Relaxed structures: P21/m HfSe3(001) on Cmcm BaPdS2(110)

5 cells of HfSe3(001) on 3 of BaPdS2(110), with [100] along [001]; the film is strained by +4.2% and +1.8% in the plane and −0.9% along its normal. The learned potential PET-MAD placed the film on the substrate, for up to three pairs of terminations. DFT then relaxed up to 6 Å on each side of the interface, with the rest of the substrate held and the rest of the film rigid, and the same atoms of each slab alone.

The interface (24 Ba, 30 Hf, 24 Pd, 48 S and 90 Se atoms), relaxed in r2SCAN+rVV10:
216
Lattice="5.6048 0 0 0 18.9562 0 0 0 64" pbc="T T F"
S 4.204 4.353 7.691
S 4.204 10.671 7.691
S 4.204 16.99 7.691
Ba 4.206 1.13 7.901
Ba 4.206 7.449 7.901
Ba 4.206 13.768 7.901
S 1.404 6.271 8.722
S 1.404 12.589 8.722
S 1.404 18.908 8.722
Pd 0.011 4.503 9.567
Pd 2.798 4.508 9.571
Pd 0.011 10.822 9.567
Pd 2.798 10.827 9.571
Pd 0.011 17.14 9.567
Pd 2.798 17.145 9.571
S 4.206 2.796 10.439
S 4.206 9.114 10.439
S 4.206 15.433 10.439
S 1.402 4.587 11.519
S 1.402 10.906 11.519
S 1.402 17.225 11.519
Ba 1.404 1.384 11.623
Ba 1.404 7.703 11.623
Ba 1.404 14.021 11.623
Ba 4.204 4.122 13.327
Ba 4.204 10.44 13.327
Ba 4.204 16.759 13.327
S 4.204 0.945 13.417
S 4.204 7.264 13.417
S 4.204 13.582 13.417
S 1.401 2.681 14.52
S 1.401 8.999 14.52
S 1.401 15.318 14.52
Pd 0 0.95 15.327
Pd 2.802 0.95 15.327
Pd 0 7.269 15.327
Pd 2.802 7.269 15.327
Pd 0 13.588 15.327
Pd 2.802 13.588 15.327
S 4.204 5.538 16.133
S 4.204 11.857 16.133
S 4.204 18.176 16.133
S 1.401 0.955 17.236
S 1.401 7.274 17.236
S 1.401 13.592 17.236
Ba 1.401 4.097 17.326
Ba 1.401 10.416 17.326
Ba 1.401 16.735 17.326
Ba 4.204 0.487 19.047
Ba 4.204 6.806 19.047
Ba 4.204 13.125 19.047
S 4.204 3.629 19.138
S 4.204 9.948 19.138
S 4.204 16.267 19.138
S 1.401 5.365 20.24
S 1.401 11.684 20.24
S 1.401 18.003 20.24
Pd 0 3.634 21.047
Pd 2.802 3.634 21.047
Pd 0 9.953 21.047
Pd 2.802 9.953 21.047
Pd 0 16.272 21.047
Pd 2.802 16.272 21.047
S 4.204 1.904 21.854
S 4.204 8.223 21.854
S 4.204 14.541 21.854
Ba 1.401 0.463 23.047
S 1.401 3.639 22.956
Ba 1.401 6.781 23.047
S 1.401 9.958 22.956
Ba 1.401 13.1 23.047
S 1.401 16.277 22.956
Ba 4.2 3.158 24.808
S 4.197 6.27 24.816
Ba 4.2 9.474 24.801
S 4.198 12.59 24.775
Ba 4.201 15.797 24.779
S 4.198 18.922 24.828
S 1.395 14.401 25.905
S 1.395 1.764 25.981
S 1.395 8.059 25.952
Pd 2.802 12.662 26.735
Pd 5.593 12.662 26.735
Pd 2.801 0.017 26.785
Pd 5.593 0.018 26.785
Pd 2.803 6.326 26.777
Pd 5.591 6.326 26.777
S 4.197 10.959 27.634
S 4.196 17.238 27.639
S 4.196 4.589 27.658
Ba 1.391 15.992 28.535
S 1.395 0.116 28.63
S 1.394 6.44 28.609
Ba 1.392 9.669 28.618
S 1.395 12.769 28.564
Ba 1.393 3.356 28.663
Se 2.998 1.582 31.575
Se 5.358 1.582 31.566
Se 3.001 5.333 31.56
Se 5.357 5.337 31.554
Se 2.819 9.14 31.65
Se 5.542 9.142 31.647
Se 2.999 12.936 31.578
Se 5.354 12.941 31.566
Se 3.003 16.718 31.593
Se 5.358 16.72 31.592
Hf 4.182 7.312 33.104
Hf 4.182 10.977 33.112
Hf 4.182 3.498 33.198
Hf 4.181 14.775 33.204
Hf 4.181 18.637 33.183
Se 1.376 3.452 34.099
Se 1.375 7.227 34.114
Se 1.377 11.054 34.118
Se 1.377 14.83 34.099
Se 1.377 18.624 34.087
Se 4.181 1.558 35.105
Se 4.18 5.379 35.096
Se 4.18 9.139 35.103
Se 4.181 12.908 35.106
Se 4.181 16.736 35.097
Hf 1.377 1.56 36.035
Hf 1.377 5.351 36.035
Hf 1.377 9.143 36.035
Hf 1.377 12.934 36.035
Hf 1.377 16.725 36.035
Se 2.552 3.39 37.637
Se 2.552 7.181 37.637
Se 2.552 10.973 37.637
Se 2.552 14.764 37.637
Se 2.552 18.555 37.637
Se 0.207 3.514 37.651
Se 0.207 7.306 37.651
Se 0.207 11.097 37.651
Se 0.207 14.888 37.651
Se 0.207 18.679 37.651
Se 4.059 1.486 40.877
Se 1.714 1.631 40.904
Se 4.059 5.278 40.877
Se 1.714 5.423 40.904
Se 4.059 9.069 40.877
Se 1.714 9.214 40.904
Se 4.059 12.86 40.877
Se 1.714 13.005 40.904
Se 4.059 16.651 40.877
Se 1.714 16.796 40.904
Hf 2.895 3.455 42.502
Hf 2.895 7.246 42.502
Hf 2.895 11.037 42.502
Hf 2.895 14.829 42.502
Hf 2.895 18.62 42.502
Se 0.092 3.453 43.428
Se 0.092 7.244 43.428
Se 0.092 11.035 43.428
Se 0.092 14.827 43.428
Se 0.092 18.618 43.428
Se 2.898 1.561 44.437
Se 2.898 5.352 44.437
Se 2.898 9.143 44.437
Se 2.898 12.935 44.437
Se 2.898 16.726 44.437
Hf 0.093 1.56 45.365
Hf 0.093 5.351 45.365
Hf 0.093 9.143 45.365
Hf 0.093 12.934 45.365
Hf 0.093 16.725 45.365
Se 1.269 3.39 46.967
Se 4.529 3.514 46.981
Se 1.269 7.181 46.967
Se 4.529 7.306 46.981
Se 1.269 10.973 46.967
Se 4.529 11.097 46.981
Se 1.269 14.764 46.967
Se 4.529 14.888 46.981
Se 1.269 18.555 46.967
Se 4.529 18.679 46.981
Se 2.776 1.486 50.207
Se 0.431 1.631 50.234
Se 2.776 5.278 50.207
Se 0.431 5.423 50.234
Se 2.776 9.069 50.207
Se 0.431 9.214 50.234
Se 2.776 12.86 50.207
Se 0.431 13.005 50.234
Se 2.776 16.651 50.207
Se 0.431 16.796 50.234
Hf 1.612 3.455 51.833
Hf 1.612 7.246 51.833
Hf 1.612 11.037 51.833
Hf 1.612 14.829 51.833
Hf 1.612 18.62 51.833
Se 4.415 3.453 52.765
Se 4.415 7.244 52.765
Se 4.415 11.035 52.765
Se 4.415 14.826 52.765
Se 4.415 18.617 52.765
Se 1.62 1.561 53.768
Se 1.62 5.352 53.768
Se 1.62 9.143 53.768
Se 1.62 12.934 53.768
Se 1.62 16.726 53.768
Hf 4.412 1.557 54.708
Hf 4.412 5.348 54.708
Hf 4.412 9.14 54.708
Hf 4.412 12.931 54.708
Hf 4.412 16.722 54.708
Se 3.237 3.444 56.306
Se 5.588 3.461 56.307
Se 3.237 7.235 56.306
Se 5.588 7.252 56.307
Se 3.237 11.027 56.306
Se 5.588 11.044 56.307
Se 3.237 14.818 56.306
Se 5.588 14.835 56.307
Se 3.237 18.609 56.306
Se 5.588 18.626 56.307

The strained slab of P21/m HfSe3(001) alone (30 Hf and 90 Se atoms), relaxed in r2SCAN+rVV10:
120
Lattice="5.6048 0 0 0 18.9562 0 0 0 38.4" pbc="T T F"
Se 2.987 1.56 6.842
Se 5.345 1.555 6.841
Se 5.345 5.346 6.841
Se 2.987 5.351 6.842
Se 2.987 9.143 6.842
Se 5.345 9.137 6.841
Se 2.987 12.934 6.842
Se 5.345 12.928 6.841
Se 2.987 16.725 6.842
Se 5.345 16.72 6.841
Hf 4.167 3.453 8.437
Hf 4.167 7.244 8.437
Hf 4.167 11.035 8.437
Hf 4.167 14.827 8.437
Hf 4.167 18.618 8.437
Se 1.364 3.453 9.365
Se 1.364 7.244 9.365
Se 1.364 11.035 9.365
Se 1.364 14.827 9.365
Se 1.364 18.618 9.365
Se 4.167 1.557 10.377
Se 4.167 5.349 10.377
Se 4.167 9.14 10.377
Se 4.167 12.931 10.377
Se 4.167 16.722 10.377
Hf 1.363 1.558 11.301
Hf 1.363 5.349 11.301
Hf 1.363 9.14 11.301
Hf 1.363 12.932 11.301
Hf 1.363 16.723 11.301
Se 2.539 3.388 12.903
Se 0.194 3.512 12.917
Se 2.539 7.179 12.903
Se 0.194 7.303 12.917
Se 2.539 10.97 12.903
Se 0.194 11.095 12.917
Se 2.539 14.761 12.903
Se 0.194 14.886 12.917
Se 2.539 18.553 12.903
Se 0.194 18.677 12.917
Se 4.045 1.484 16.143
Se 4.045 5.276 16.143
Se 4.045 9.067 16.143
Se 4.045 12.858 16.143
Se 4.045 16.649 16.143
Se 1.701 1.629 16.17
Se 1.701 5.42 16.17
Se 1.701 9.212 16.17
Se 1.701 13.003 16.17
Se 1.701 16.794 16.17
Hf 2.882 3.453 17.769
Hf 2.882 7.244 17.769
Hf 2.882 11.035 17.769
Hf 2.882 14.826 17.769
Hf 2.882 18.618 17.769
Se 0.079 3.451 18.695
Se 0.079 7.242 18.695
Se 0.079 11.033 18.695
Se 0.079 14.825 18.695
Se 0.079 18.616 18.695
Se 2.885 1.559 19.703
Se 2.885 5.35 19.703
Se 2.885 9.141 19.703
Se 2.885 12.932 19.703
Se 2.885 16.724 19.703
Hf 0.08 1.558 20.631
Hf 0.08 5.349 20.631
Hf 0.08 9.14 20.631
Hf 0.08 12.932 20.631
Hf 0.08 16.723 20.631
Se 1.256 3.388 22.233
Se 4.516 3.512 22.248
Se 1.256 7.179 22.233
Se 4.516 7.303 22.248
Se 1.256 10.97 22.233
Se 4.516 11.095 22.248
Se 1.256 14.761 22.233
Se 4.516 14.886 22.248
Se 1.256 18.553 22.233
Se 4.516 18.677 22.248
Se 2.762 1.484 25.473
Se 0.418 1.629 25.5
Se 2.762 5.276 25.473
Se 0.418 5.42 25.5
Se 2.762 9.067 25.473
Se 0.418 9.212 25.5
Se 2.762 12.858 25.473
Se 0.418 13.003 25.5
Se 2.762 16.649 25.473
Se 0.418 16.794 25.5
Hf 1.599 3.453 27.099
Hf 1.599 7.244 27.099
Hf 1.599 11.035 27.099
Hf 1.599 14.826 27.099
Hf 1.599 18.618 27.099
Se 4.402 3.45 28.031
Se 4.402 7.242 28.031
Se 4.402 11.033 28.031
Se 4.402 14.824 28.031
Se 4.402 18.615 28.031
Se 1.606 1.558 29.034
Se 1.606 5.35 29.034
Se 1.606 9.141 29.034
Se 1.606 12.932 29.034
Se 1.606 16.723 29.034
Hf 4.398 1.555 29.974
Hf 4.398 5.346 29.974
Hf 4.398 9.137 29.974
Hf 4.398 12.929 29.974
Hf 4.398 16.72 29.974
Se 3.223 3.442 31.572
Se 5.575 3.459 31.573
Se 3.223 7.233 31.572
Se 5.575 7.25 31.573
Se 3.223 11.024 31.572
Se 5.575 11.042 31.573
Se 3.223 14.816 31.572
Se 5.575 14.833 31.573
Se 3.223 18.607 31.572
Se 5.575 18.624 31.573
